Relaxed structures from a DFT study of interstitial O at the Σ3 (111)[1-10] symmetric tilt grain boundary in CsCl-type NiAl

They can include metastable forms and reference structures, such as a clean host or a free molecule. Learned potentials proposed many of the starting structures, and made any amorphous part.

A periodic cell (Al64Ni64O), relaxed in r2SCAN with the first 20 atoms held:
129
Lattice="8.0999 0 0 4.05 7.0148 0 0 0 27.1272" pbc="T T T"
Al 1.012 0.585 0
Al 5.062 0.585 0
Al 3.037 4.092 0
Al 7.087 4.092 0
Ni 5.062 2.923 1.181
Ni 9.112 2.923 1.181
Ni 7.087 6.43 1.181
Ni 11.137 6.43 1.181
Al 3.037 1.754 1.759
Al 7.087 1.754 1.759
Al 5.062 5.261 1.759
Al 9.112 5.261 1.759
Al 3.037 1.754 25.368
Al 7.087 1.754 25.368
Al 5.062 5.261 25.368
Al 9.112 5.261 25.368
Ni 5.062 2.923 25.946
Ni 9.112 2.923 25.946
Ni 7.087 6.43 25.946
Ni 11.137 6.43 25.946
Ni 1.012 0.585 2.581
Ni 5.064 0.585 2.579
Ni 3.037 4.093 2.579
Ni 7.088 4.093 2.577
Al 5.065 2.924 3.519
Al 9.114 2.923 3.52
Al 7.089 6.431 3.517
Al 11.14 6.431 3.522
Ni 3.041 1.754 4.277
Ni 7.091 1.754 4.287
Ni 5.067 5.263 4.284
Ni 9.113 5.261 4.279
Al 1.014 0.586 5.109
Al 5.068 0.585 5.104
Al 3.04 4.094 5.106
Al 7.091 4.092 5.103
Ni 5.073 2.924 5.965
Ni 9.108 2.924 5.969
Ni 7.093 6.428 5.957
Ni 11.144 6.435 5.977
Al 3.041 1.758 6.748
Al 7.091 1.753 6.79
Al 5.067 5.264 6.768
Al 9.118 5.262 6.764
Ni 1.022 0.588 7.585
Ni 5.06 0.582 7.572
Ni 3.04 4.1 7.576
Ni 7.093 4.093 7.568
Al 5.073 2.922 8.426
Al 9.106 2.924 8.444
Al 7.091 6.424 8.428
Al 11.143 6.441 8.447
Ni 3.032 1.75 9.193
Ni 5.071 5.262 9.25
Ni 9.117 5.264 9.24
Ni 7.086 1.757 9.322
Al 1.022 0.586 10.031
Al 5.06 0.586 10.021
Al 3.034 4.096 10.013
Al 7.096 4.086 10.028
Ni 5.057 2.932 10.915
Ni 9.108 2.921 11.002
Ni 7.092 6.397 10.951
Ni 11.147 6.458 10.993
Al 3.049 1.726 11.673
Al 5.069 5.28 11.769
Al 9.167 5.254 11.762
Al 7.073 1.775 11.881
Ni 5.023 0.53 12.36
Ni 1.025 0.606 12.377
Ni 3.102 4.077 12.352
Ni 7.158 4.239 12.366
O 6.655 2.706 13.563
Al 4.801 2.762 13.563
Al 9.376 2.887 13.563
Al 11.147 6.38 13.563
Al 7.085 6.502 13.563
Ni 5.023 0.53 14.767
Ni 1.025 0.606 14.75
Ni 3.102 4.077 14.774
Ni 7.158 4.239 14.76
Al 7.073 1.775 15.245
Al 5.069 5.28 15.358
Al 9.167 5.254 15.364
Al 3.05 1.726 15.454
Ni 9.108 2.921 16.125
Ni 11.147 6.458 16.134
Ni 5.057 2.932 16.212
Ni 7.092 6.397 16.176
Al 1.022 0.586 17.096
Al 5.06 0.586 17.105
Al 3.034 4.095 17.114
Al 7.096 4.086 17.099
Ni 7.087 1.757 17.805
Ni 3.032 1.75 17.934
Ni 5.071 5.262 17.877
Ni 9.117 5.264 17.887
Al 5.073 2.922 18.701
Al 9.106 2.924 18.682
Al 7.091 6.423 18.699
Al 11.143 6.441 18.68
Ni 1.022 0.588 19.542
Ni 5.06 0.581 19.555
Ni 3.04 4.1 19.55
Ni 7.093 4.093 19.559
Al 7.091 1.753 20.337
Al 3.041 1.758 20.379
Al 5.067 5.264 20.359
Al 9.118 5.262 20.363
Ni 5.073 2.924 21.162
Ni 9.108 2.924 21.158
Ni 7.093 6.428 21.17
Ni 11.144 6.435 21.15
Al 1.015 0.586 22.018
Al 5.068 0.585 22.022
Al 3.04 4.094 22.021
Al 7.091 4.092 22.024
Ni 3.041 1.754 22.85
Ni 7.091 1.754 22.84
Ni 5.067 5.263 22.843
Ni 9.113 5.261 22.848
Al 5.065 2.924 23.608
Al 9.114 2.923 23.607
Al 7.089 6.431 23.61
Al 11.14 6.431 23.605
Ni 1.012 0.585 24.546
Ni 5.064 0.585 24.548
Ni 3.037 4.093 24.548
Ni 7.088 4.093 24.55

A periodic cell (Al64Ni64O), relaxed in r2SCAN with the first 20 atoms held:
129
Lattice="8.0999 0 0 4.05 7.0148 0 0 0 27.1272" pbc="T T T"
Al 1.012 0.585 0
Al 5.062 0.585 0
Al 3.037 4.092 0
Al 7.087 4.092 0
Ni 5.062 2.923 1.181
Ni 9.112 2.923 1.181
Ni 7.087 6.43 1.181
Ni 11.137 6.43 1.181
Al 3.037 1.754 1.759
Al 7.087 1.754 1.759
Al 5.062 5.261 1.759
Al 9.112 5.261 1.759
Al 3.037 1.754 25.368
Al 7.087 1.754 25.368
Al 5.062 5.261 25.368
Al 9.112 5.261 25.368
Ni 5.062 2.923 25.946
Ni 9.112 2.923 25.946
Ni 7.087 6.43 25.946
Ni 11.137 6.43 25.946
Ni 1.01 0.583 2.578
Ni 5.062 0.583 2.577
Ni 3.036 4.092 2.577
Ni 7.086 4.092 2.574
Al 5.059 2.921 3.514
Al 9.108 2.919 3.516
Al 7.082 6.429 3.516
Al 11.135 6.429 3.518
Ni 3.032 1.75 4.279
Ni 7.082 1.75 4.278
Ni 5.056 5.258 4.278
Ni 9.107 5.258 4.271
Al 1.005 0.58 5.104
Al 5.057 0.579 5.099
Al 3.03 4.09 5.099
Al 7.082 4.088 5.096
Ni 5.055 2.918 5.951
Ni 9.101 2.918 5.958
Ni 7.078 6.422 5.958
Ni 11.128 6.425 5.966
Al 3.027 1.748 6.753
Al 7.079 1.747 6.761
Al 5.053 5.256 6.761
Al 9.103 5.255 6.761
Ni 1.004 0.579 7.581
Ni 5.052 0.575 7.559
Ni 3.025 4.087 7.56
Ni 7.08 4.087 7.557
Al 5.056 2.918 8.409
Al 9.098 2.917 8.428
Al 7.075 6.42 8.428
Al 11.119 6.419 8.426
Ni 7.076 1.739 9.24
Ni 3.034 1.751 9.222
Ni 5.044 5.258 9.239
Ni 9.097 5.251 9.25
Al 0.977 0.563 10.015
Al 5.048 0.56 10.006
Al 3.01 4.09 10.007
Al 7.076 4.085 10.009
Ni 5.104 2.945 10.852
Ni 9.086 2.94 10.97
Ni 7.089 6.398 10.969
Ni 11.123 6.422 10.956
Al 2.863 1.653 11.621
Al 7.103 1.74 11.772
Al 5.057 5.279 11.772
Al 9.096 5.251 11.794
Ni 5.092 0.504 12.394
Ni 0.969 0.558 12.39
Ni 7.046 4.068 12.37
Ni 2.981 4.155 12.395
O 4.115 2.367 12.603
Al 9.071 2.936 13.578
Al 7.077 6.386 13.578
Al 11.139 6.43 13.576
Al 5.264 3.046 13.757
Ni 1.07 0.619 14.751
Ni 5.118 0.584 14.79
Ni 3.066 4.141 14.79
Ni 7.149 4.128 14.784
Al 3.073 1.775 15.384
Al 7.137 1.757 15.379
Al 5.09 5.304 15.382
Al 9.157 5.287 15.354
Ni 5.083 2.935 16.188
Ni 9.149 2.95 16.165
Ni 7.129 6.45 16.164
Ni 11.176 6.453 16.205
Al 1.045 0.604 17.108
Al 5.087 0.601 17.128
Al 3.063 4.106 17.128
Al 7.108 4.105 17.117
Ni 3.061 1.768 17.894
Ni 7.109 1.763 17.889
Ni 5.081 5.277 17.891
Ni 9.132 5.273 17.87
Al 5.082 2.935 18.711
Al 9.133 2.935 18.698
Al 7.108 6.443 18.699
Al 11.157 6.443 18.708
Ni 1.033 0.597 19.559
Ni 5.077 0.593 19.57
Ni 3.052 4.102 19.57
Ni 7.106 4.104 19.555
Al 3.055 1.765 20.37
Al 7.105 1.764 20.367
Al 5.08 5.272 20.368
Al 9.128 5.271 20.363
Ni 5.08 2.933 21.174
Ni 9.129 2.933 21.167
Ni 7.104 6.441 21.167
Ni 11.152 6.439 21.169
Al 1.025 0.592 22.027
Al 5.075 0.592 22.031
Al 3.05 4.1 22.031
Al 7.101 4.1 22.026
Ni 7.099 1.761 22.848
Ni 5.074 5.268 22.848
Ni 9.123 5.268 22.848
Ni 3.048 1.76 22.852
Al 5.072 2.929 23.612
Al 9.119 2.928 23.611
Al 7.095 6.434 23.611
Al 11.145 6.435 23.611
Ni 1.014 0.586 24.549
Ni 5.064 0.586 24.552
Ni 3.039 4.093 24.551
Ni 7.09 4.094 24.551

A periodic cell (Al64Ni64O), relaxed in r2SCAN with the first 20 atoms held:
129
Lattice="8.0999 0 0 4.05 7.0148 0 0 0 27.1272" pbc="T T T"
Al 1.012 0.585 0
Al 5.062 0.585 0
Al 3.037 4.092 0
Al 7.087 4.092 0
Ni 5.062 2.923 1.181
Ni 9.112 2.923 1.181
Ni 7.087 6.43 1.181
Ni 11.137 6.43 1.181
Al 3.037 1.754 1.759
Al 7.087 1.754 1.759
Al 5.062 5.261 1.759
Al 9.112 5.261 1.759
Al 3.037 1.754 25.368
Al 7.087 1.754 25.368
Al 5.062 5.261 25.368
Al 9.112 5.261 25.368
Ni 5.062 2.923 25.946
Ni 9.112 2.923 25.946
Ni 7.087 6.43 25.946
Ni 11.137 6.43 25.946
Ni 1.01 0.583 2.58
Ni 5.064 0.584 2.579
Ni 3.037 4.095 2.579
Ni 7.086 4.091 2.576
Al 5.059 2.921 3.512
Al 9.113 2.923 3.516
Al 7.088 6.431 3.516
Al 11.135 6.429 3.525
Ni 3.037 1.754 4.271
Ni 7.083 1.758 4.27
Ni 5.064 5.256 4.27
Ni 9.109 5.259 4.276
Al 1.004 0.58 5.099
Al 5.064 0.579 5.107
Al 3.033 4.096 5.107
Al 7.088 4.092 5.103
Ni 5.067 2.926 5.942
Ni 9.1 2.923 5.955
Ni 7.081 6.42 5.955
Ni 11.132 6.428 5.986
Al 3.037 1.754 6.716
Al 7.081 1.75 6.761
Al 5.055 5.258 6.761
Al 9.103 5.256 6.769
Ni 1.017 0.588 7.573
Ni 5.05 0.586 7.59
Ni 3.033 4.081 7.59
Ni 7.076 4.085 7.572
Al 5.073 2.929 8.428
Al 9.09 2.941 8.424
Al 7.092 6.402 8.424
Al 11.092 6.404 8.421
Ni 3.104 1.792 9.067
Ni 7.077 1.764 9.249
Ni 5.066 5.248 9.249
Ni 9.104 5.256 9.286
Al 0.839 0.485 9.938
Al 5.06 0.585 10.049
Al 3.036 4.09 10.049
Al 7.071 4.083 10.053
O 2.158 1.246 10.83
Ni 5.03 2.904 11
Ni 11.118 6.419 10.992
Ni 9.029 2.997 11.059
Ni 7.109 6.322 11.059
Al 7.04 1.751 11.801
Al 5.036 5.222 11.801
Al 9.105 5.257 11.824
Al 3.131 1.808 12.222
Ni 0.927 0.536 12.434
Ni 5.071 0.551 12.405
Ni 3.012 4.117 12.405
Ni 7.064 4.079 12.416
Al 5.149 2.973 13.63
Al 9.073 2.965 13.629
Al 7.104 6.376 13.629
Al 11.146 6.436 13.592
Ni 1.056 0.61 14.767
Ni 5.087 0.612 14.764
Ni 3.074 4.1 14.764
Ni 7.112 4.107 14.802
Al 3.066 1.77 15.363
Al 7.115 1.76 15.377
Al 5.082 5.283 15.377
Al 9.145 5.281 15.362
Ni 5.089 2.938 16.19
Ni 9.139 2.94 16.181
Ni 7.115 6.445 16.181
Ni 11.16 6.443 16.17
Al 1.032 0.596 17.112
Al 5.085 0.596 17.112
Al 3.058 4.107 17.112
Al 7.109 4.104 17.131
Ni 3.058 1.766 17.88
Ni 7.105 1.765 17.891
Ni 5.08 5.271 17.892
Ni 9.132 5.273 17.881
Al 5.079 2.933 18.706
Al 9.131 2.933 18.702
Al 7.105 6.442 18.702
Al 11.154 6.44 18.698
Ni 1.026 0.593 19.56
Ni 5.078 0.593 19.56
Ni 3.052 4.101 19.56
Ni 7.102 4.101 19.569
Al 3.052 1.762 20.365
Al 7.102 1.762 20.369
Al 5.076 5.27 20.369
Al 9.127 5.27 20.364
Ni 5.076 2.931 21.169
Ni 9.127 2.932 21.166
Ni 7.102 6.439 21.166
Ni 11.15 6.438 21.167
Al 1.024 0.591 22.027
Al 5.073 0.591 22.028
Al 3.048 4.098 22.028
Al 7.099 4.099 22.03
Ni 3.047 1.759 22.848
Ni 7.097 1.759 22.849
Ni 5.071 5.267 22.849
Ni 9.123 5.267 22.848
Al 5.069 2.927 23.611
Al 9.119 2.927 23.61
Al 7.094 6.434 23.61
Al 11.144 6.434 23.611
Ni 1.014 0.586 24.551
Ni 5.064 0.585 24.552
Ni 3.038 4.093 24.552
Ni 7.089 4.093 24.552

A periodic cell (Al64Ni64O), relaxed in r2SCAN with the first 20 atoms held:
129
Lattice="8.0999 0 0 4.05 7.0148 0 0 0 27.1272" pbc="T T T"
Al 1.012 0.585 0
Al 5.062 0.585 0
Al 3.037 4.092 0
Al 7.087 4.092 0
Ni 5.062 2.923 1.181
Ni 9.112 2.923 1.181
Ni 7.087 6.43 1.181
Ni 11.137 6.43 1.181
Al 3.037 1.754 1.759
Al 7.087 1.754 1.759
Al 5.062 5.261 1.759
Al 9.112 5.261 1.759
Al 3.037 1.754 25.368
Al 7.087 1.754 25.368
Al 5.062 5.261 25.368
Al 9.112 5.261 25.368
Ni 5.062 2.923 25.946
Ni 9.112 2.923 25.946
Ni 7.087 6.43 25.946
Ni 11.137 6.43 25.946
Ni 1.015 0.588 2.575
Ni 5.06 0.588 2.575
Ni 3.038 4.094 2.574
Ni 7.088 4.091 2.576
Al 5.067 2.933 3.517
Al 9.115 2.933 3.517
Al 7.091 6.437 3.52
Al 11.141 6.432 3.507
Ni 3.042 1.775 4.261
Ni 7.092 1.755 4.261
Ni 5.071 5.272 4.276
Ni 9.113 5.272 4.277
Al 1.03 0.595 5.094
Al 5.055 0.595 5.094
Al 3.042 4.106 5.109
Al 7.092 4.093 5.097
Ni 11.144 6.461 5.932
Ni 5.058 2.934 5.961
Ni 9.128 2.935 5.96
Ni 7.093 6.41 5.978
Al 7.093 1.766 6.712
Al 5.071 5.265 6.749
Al 9.115 5.265 6.749
Al 3.043 1.758 6.759
Ni 1.053 0.576 7.562
Ni 5.033 0.577 7.562
Ni 3.043 4.098 7.607
Ni 7.093 4.103 7.584
Al 11.143 6.377 8.321
Al 5.009 2.938 8.43
Al 9.177 2.938 8.43
Al 7.093 6.445 8.445
Ni 7.094 2.103 9.067
Ni 5.106 5.246 9.214
Ni 9.081 5.247 9.212
Ni 3.044 1.736 9.301
O 7.09 0.379 9.83
Al 0.936 0.584 10.06
Al 5.153 0.586 10.061
Al 3.045 4.099 10.087
Al 7.096 4.163 10.091
Ni 5.088 2.909 11
Ni 9.106 2.907 11
Ni 7.097 6.455 10.983
Ni 11.15 6.283 11.397
Al 3.048 1.763 11.831
Al 5.106 5.24 11.83
Al 9.09 5.24 11.828
Al 7.098 1.775 12.015
Ni 1.049 0.596 12.415
Ni 5.048 0.595 12.415
Ni 3.049 4.053 12.447
Ni 7.098 4.106 12.43
Al 5.036 2.919 13.616
Al 9.156 2.92 13.616
Al 7.097 6.442 13.599
Al 11.146 6.402 13.719
Ni 1.024 0.577 14.787
Ni 5.074 0.579 14.788
Ni 3.048 4.079 14.815
Ni 7.098 4.081 14.777
Al 3.048 1.739 15.369
Al 7.098 1.754 15.358
Al 5.081 5.251 15.374
Al 9.115 5.252 15.375
Ni 5.07 2.914 16.197
Ni 9.125 2.915 16.198
Ni 7.097 6.42 16.188
Ni 11.148 6.427 16.206
Al 1.023 0.577 17.126
Al 5.068 0.577 17.127
Al 3.045 4.086 17.141
Al 7.095 4.085 17.121
Ni 3.044 1.748 17.89
Ni 7.094 1.746 17.881
Ni 5.069 5.254 17.892
Ni 9.117 5.255 17.893
Al 5.07 2.916 18.711
Al 9.117 2.916 18.712
Al 7.093 6.423 18.71
Al 11.143 6.425 18.716
Ni 1.019 0.579 19.568
Ni 5.066 0.579 19.568
Ni 3.042 4.086 19.575
Ni 7.092 4.086 19.566
Al 3.042 1.749 20.372
Al 7.093 1.749 20.369
Al 5.068 5.257 20.372
Al 9.117 5.257 20.372
Ni 5.069 2.919 21.172
Ni 9.117 2.92 21.173
Ni 7.092 6.427 21.174
Ni 11.143 6.427 21.176
Al 1.017 0.582 22.032
Al 5.067 0.583 22.032
Al 3.042 4.089 22.034
Al 7.091 4.089 22.031
Ni 3.041 1.751 22.853
Ni 7.091 1.752 22.851
Ni 5.067 5.26 22.851
Ni 9.116 5.259 22.851
Al 5.065 2.922 23.613
Al 9.115 2.921 23.613
Al 7.09 6.429 23.613
Al 11.14 6.429 23.614
Ni 1.013 0.584 24.553
Ni 5.063 0.584 24.553
Ni 3.038 4.091 24.554
Ni 7.087 4.092 24.553

A periodic cell (Al64Ni64O), relaxed in r2SCAN with the first 20 atoms held:
129
Lattice="8.0999 0 0 4.05 7.0148 0 0 0 27.1272" pbc="T T T"
Al 1.012 0.585 0
Al 5.062 0.585 0
Al 3.037 4.092 0
Al 7.087 4.092 0
Ni 5.062 2.923 1.181
Ni 9.112 2.923 1.181
Ni 7.087 6.43 1.181
Ni 11.137 6.43 1.181
Al 3.037 1.754 1.759
Al 7.087 1.754 1.759
Al 5.062 5.261 1.759
Al 9.112 5.261 1.759
Al 3.037 1.754 25.368
Al 7.087 1.754 25.368
Al 5.062 5.261 25.368
Al 9.112 5.261 25.368
Ni 5.062 2.923 25.946
Ni 9.112 2.923 25.946
Ni 7.087 6.43 25.946
Ni 11.137 6.43 25.946
Ni 1.01 0.584 2.58
Ni 5.063 0.585 2.58
Ni 3.038 4.092 2.579
Ni 7.087 4.093 2.577
Al 5.064 2.923 3.52
Al 9.113 2.924 3.519
Al 7.089 6.431 3.516
Al 11.137 6.43 3.522
Ni 3.039 1.753 4.277
Ni 7.088 1.754 4.287
Ni 5.066 5.261 4.28
Ni 9.112 5.262 4.283
Al 1.011 0.585 5.105
Al 5.064 0.586 5.108
Al 3.038 4.094 5.106
Al 7.089 4.091 5.103
Ni 5.072 2.923 5.969
Ni 9.107 2.923 5.965
Ni 7.087 6.428 5.957
Ni 11.135 6.435 5.976
Al 3.039 1.757 6.748
Al 7.088 1.752 6.79
Al 5.061 5.261 6.764
Al 9.113 5.263 6.766
Ni 1.018 0.58 7.572
Ni 5.056 0.587 7.584
Ni 3.037 4.099 7.577
Ni 7.084 4.092 7.567
Al 5.073 2.922 8.444
Al 9.106 2.919 8.425
Al 7.088 6.422 8.427
Al 11.137 6.44 8.446
Ni 3.047 1.749 9.193
Ni 5.063 5.262 9.24
Ni 9.108 5.259 9.248
Ni 7.093 1.755 9.323
Al 1.021 0.584 10.021
Al 5.058 0.583 10.031
Al 3.047 4.094 10.013
Al 7.084 4.083 10.027
Ni 9.127 2.93 10.916
Ni 5.076 2.917 11.002
Ni 7.093 6.393 10.951
Ni 11.138 6.456 10.994
Al 3.034 1.723 11.672
Al 5.017 5.251 11.762
Al 9.116 5.278 11.767
Al 7.111 1.772 11.882
Ni 1.062 0.527 12.36
Ni 5.06 0.603 12.377
Ni 2.984 4.074 12.353
Ni 7.028 4.236 12.365
O 7.524 2.706 13.563
Al 9.382 2.76 13.563
Al 4.805 2.88 13.563
Al 11.135 6.378 13.563
Al 7.099 6.5 13.563
Ni 1.062 0.526 14.767
Ni 5.059 0.603 14.75
Ni 2.983 4.074 14.774
Ni 7.028 4.236 14.761
Al 7.111 1.772 15.245
Al 5.017 5.251 15.365
Al 9.115 5.278 15.36
Al 3.034 1.723 15.455
Ni 5.076 2.917 16.125
Ni 11.138 6.456 16.133
Ni 9.126 2.93 16.211
Ni 7.092 6.393 16.176
Al 1.02 0.584 17.106
Al 5.058 0.583 17.096
Al 3.046 4.093 17.114
Al 7.084 4.083 17.1
Ni 7.093 1.754 17.804
Ni 3.047 1.748 17.934
Ni 5.063 5.262 17.887
Ni 9.108 5.259 17.879
Al 5.073 2.922 18.683
Al 9.105 2.919 18.702
Al 7.087 6.422 18.7
Al 11.136 6.44 18.681
Ni 5.055 0.586 19.543
Ni 1.017 0.58 19.555
Ni 3.036 4.098 19.55
Ni 7.083 4.091 19.56
Al 7.087 1.751 20.337
Al 3.038 1.757 20.379
Al 5.06 5.261 20.363
Al 9.112 5.262 20.36
Ni 5.071 2.923 21.158
Ni 9.107 2.923 21.162
Ni 7.086 6.427 21.17
Ni 11.135 6.435 21.151
Al 1.01 0.585 22.022
Al 5.064 0.586 22.019
Al 3.038 4.094 22.021
Al 7.088 4.091 22.024
Ni 3.039 1.753 22.85
Ni 7.088 1.754 22.84
Ni 5.065 5.26 22.847
Ni 9.112 5.262 22.844
Al 5.063 2.923 23.607
Al 9.113 2.924 23.608
Al 7.089 6.43 23.611
Al 11.137 6.43 23.605
Ni 1.01 0.584 24.547
Ni 5.063 0.585 24.547
Ni 3.037 4.092 24.548
Ni 7.087 4.092 24.55

A slab (Al64Ni64O), relaxed in r2SCAN with the first 20 atoms held:
129
Lattice="8.0999 0 0 4.05 7.0148 0 0 0 38.69" pbc="T T F"
Al 3.035 1.76 18.097
Al 7.085 1.76 18.097
Al 5.06 5.267 18.097
Al 9.11 5.267 18.097
Ni 5.06 2.929 18.69
Ni 9.11 2.929 18.69
Ni 7.085 6.436 18.69
Ni 11.135 6.436 18.69
Al 1.01 0.59 19.867
Al 5.06 0.59 19.867
Al 3.035 4.098 19.867
Al 7.085 4.098 19.867
Ni 5.06 2.929 21.057
Ni 9.11 2.929 21.057
Ni 7.085 6.436 21.057
Ni 11.135 6.436 21.057
Al 3.035 1.76 21.625
Al 7.085 1.76 21.625
Al 5.06 5.267 21.625
Al 9.11 5.267 21.625
O 7.079 3.153 5.851
Al 5.355 2.815 6.406
Al 8.803 2.816 6.406
Al 11.128 6.498 6.525
Al 7.078 6.578 6.552
Ni 3.027 4.077 7.254
Ni 0.99 0.614 7.373
Ni 5.066 0.615 7.373
Ni 7.078 4.293 7.471
Al 3.028 1.788 8.037
Al 5.004 5.277 8.014
Al 9.152 5.277 8.015
Al 7.078 1.709 8.247
Ni 5.048 2.935 8.862
Ni 9.108 2.935 8.862
Ni 7.078 6.432 8.951
Ni 11.128 6.406 8.998
Al 3.029 4.077 9.736
Al 1.007 0.587 9.795
Al 5.051 0.587 9.795
Al 7.079 4.087 9.811
Ni 3.029 1.75 10.564
Ni 5.039 5.253 10.582
Ni 9.119 5.253 10.582
Ni 7.079 1.741 10.684
Al 5.043 2.923 11.4
Al 9.116 2.923 11.4
Al 7.08 6.426 11.42
Al 11.13 6.421 11.44
Ni 1.006 0.591 12.276
Ni 5.054 0.591 12.276
Ni 3.03 4.09 12.258
Ni 7.08 4.082 12.26
Al 3.031 1.757 13.076
Al 7.081 1.754 13.115
Al 5.057 5.261 13.077
Al 9.104 5.261 13.078
Ni 5.05 2.927 13.882
Ni 9.112 2.927 13.882
Ni 7.081 6.434 13.872
Ni 11.131 6.425 13.897
Al 3.032 4.093 14.746
Al 7.082 4.096 14.746
Al 1.01 0.587 14.752
Al 5.054 0.587 14.752
Ni 3.032 1.759 15.57
Ni 7.082 1.755 15.579
Ni 5.056 5.263 15.567
Ni 9.109 5.263 15.567
Al 5.058 2.927 16.341
Al 9.108 2.927 16.341
Al 7.083 6.433 16.338
Al 11.133 6.432 16.344
Ni 1.011 0.59 17.282
Ni 5.058 0.59 17.282
Ni 3.034 4.095 17.283
Ni 7.084 4.098 17.278
Ni 1.01 0.59 22.461
Ni 5.06 0.59 22.461
Ni 3.035 4.097 22.461
Ni 7.085 4.097 22.462
Al 5.061 2.926 23.397
Al 9.11 2.926 23.397
Al 7.085 6.433 23.397
Al 11.135 6.434 23.397
Ni 3.036 1.756 24.156
Ni 7.086 1.756 24.157
Ni 5.061 5.264 24.157
Ni 9.111 5.264 24.157
Al 1.011 0.587 24.991
Al 5.061 0.587 24.991
Al 3.036 4.094 24.991
Al 7.086 4.094 24.991
Ni 5.061 2.925 25.845
Ni 9.111 2.925 25.845
Ni 7.086 6.433 25.845
Ni 11.136 6.433 25.845
Al 3.036 1.755 26.653
Al 7.086 1.755 26.653
Al 5.061 5.262 26.654
Al 9.111 5.262 26.654
Ni 1.011 0.585 27.468
Ni 5.061 0.585 27.468
Ni 3.036 4.092 27.468
Ni 7.086 4.092 27.467
Al 5.061 2.924 28.331
Al 9.111 2.924 28.331
Al 7.086 6.432 28.331
Al 11.136 6.431 28.331
Ni 3.036 1.754 29.137
Ni 7.086 1.754 29.136
Ni 5.061 5.261 29.136
Ni 9.111 5.261 29.136
Al 1.011 0.585 29.916
Al 5.061 0.585 29.916
Al 3.036 4.093 29.916
Al 7.086 4.093 29.916
Ni 5.061 2.923 30.858
Ni 9.111 2.923 30.858
Ni 7.086 6.43 30.858
Ni 11.136 6.43 30.858
Al 3.036 1.754 31.673
Al 7.086 1.754 31.673
Al 5.061 5.261 31.673
Al 9.111 5.261 31.673
Ni 1.012 0.585 32.183
Ni 5.062 0.585 32.183
Ni 3.037 4.092 32.183
Ni 7.086 4.092 32.183

A slab (Al64Ni64O), relaxed in r2SCAN with the first 20 atoms held:
129
Lattice="8.0999 0 0 4.05 7.0148 0 0 0 38.69" pbc="T T F"
Al 3.035 1.76 18.097
Al 7.085 1.76 18.097
Al 5.06 5.267 18.097
Al 9.11 5.267 18.097
Ni 5.06 2.929 18.69
Ni 9.11 2.929 18.69
Ni 7.085 6.436 18.69
Ni 11.135 6.436 18.69
Al 1.01 0.59 19.867
Al 5.06 0.59 19.867
Al 3.035 4.098 19.867
Al 7.085 4.098 19.867
Ni 5.06 2.929 21.057
Ni 9.11 2.929 21.057
Ni 7.085 6.436 21.057
Ni 11.135 6.436 21.057
Al 3.035 1.76 21.625
Al 7.085 1.76 21.625
Al 5.06 5.267 21.625
Al 9.11 5.267 21.625
Al 5.061 2.924 6.523
Al 9.111 2.924 6.523
Al 7.086 6.432 6.523
Al 11.136 6.432 6.523
Ni 1.011 0.583 7.367
Ni 5.061 0.583 7.367
Ni 3.036 4.09 7.367
Ni 7.086 4.09 7.367
Al 3.036 1.753 8.04
Al 7.086 1.753 8.04
Al 5.061 5.26 8.04
Al 9.111 5.26 8.04
Ni 5.061 2.921 8.956
Ni 9.111 2.921 8.956
Ni 7.086 6.429 8.956
Ni 11.136 6.429 8.956
Al 1.011 0.584 9.782
Al 5.061 0.584 9.782
Al 3.036 4.092 9.781
Al 7.086 4.092 9.782
Ni 3.036 1.755 10.591
Ni 7.086 1.755 10.591
Ni 5.061 5.262 10.591
Ni 9.111 5.262 10.591
Al 5.061 2.924 11.422
Al 9.111 2.924 11.422
Al 7.086 6.431 11.422
Al 11.136 6.431 11.422
Ni 1.011 0.588 12.27
Ni 5.061 0.588 12.27
Ni 3.036 4.096 12.27
Ni 7.086 4.096 12.27
Al 3.036 1.756 13.083
Al 7.086 1.756 13.083
Al 5.061 5.264 13.083
Al 9.111 5.264 13.083
Ni 5.061 2.925 13.886
Ni 9.111 2.925 13.886
Ni 7.086 6.432 13.886
Ni 11.136 6.432 13.886
Al 1.011 0.588 14.75
Al 5.061 0.588 14.75
Al 3.035 4.095 14.75
Al 7.086 4.095 14.75
Ni 3.036 1.757 15.568
Ni 7.085 1.757 15.569
Ni 5.06 5.264 15.568
Ni 9.111 5.264 15.568
Al 5.06 2.927 16.342
Al 9.11 2.927 16.341
Al 7.085 6.434 16.342
Al 11.135 6.434 16.342
Ni 1.01 0.59 17.281
Ni 5.06 0.59 17.282
Ni 3.035 4.098 17.282
Ni 7.085 4.098 17.282
Ni 1.01 0.59 22.464
Ni 5.06 0.59 22.46
Ni 3.035 4.098 22.46
Ni 7.084 4.097 22.46
Al 5.054 2.924 23.398
Al 9.108 2.927 23.399
Al 7.084 6.432 23.399
Al 11.131 6.432 23.397
Ni 3.029 1.754 24.16
Ni 7.078 1.754 24.15
Ni 5.054 5.26 24.151
Ni 9.108 5.263 24.159
Al 1.005 0.586 24.989
Al 5.055 0.586 24.993
Al 3.03 4.093 24.993
Al 7.081 4.094 24.987
Ni 5.051 2.923 25.844
Ni 11.128 6.431 25.846
Ni 9.105 2.925 25.851
Ni 7.08 6.433 25.851
Al 7.077 1.756 26.642
Al 5.054 5.26 26.643
Al 3.03 1.755 26.658
Al 9.106 5.263 26.657
Ni 1.004 0.586 27.461
Ni 5.055 0.589 27.478
Ni 3.033 4.093 27.478
Ni 7.082 4.095 27.457
Al 5.052 2.923 28.339
Al 9.104 2.921 28.326
Al 7.077 6.434 28.326
Al 11.12 6.426 28.33
Ni 7.078 1.739 29.104
Ni 5.04 5.268 29.106
Ni 3.028 1.754 29.162
Ni 9.094 5.256 29.153
Al 0.987 0.577 29.913
Al 5.061 0.579 29.932
Al 3.027 4.103 29.932
Al 7.059 4.082 29.898
Ni 9.11 2.96 30.827
Ni 7.113 6.418 30.827
Ni 5.074 2.936 30.871
Ni 11.107 6.419 30.883
Al 2.843 1.647 31.648
Al 7.126 1.795 31.616
Al 5.112 5.282 31.617
Al 9.184 5.308 31.736
Ni 0.895 0.522 32.205
Ni 5.101 0.731 32.226
Ni 3.177 4.06 32.226
Ni 7.168 4.144 32.16
O 4.057 2.347 32.713
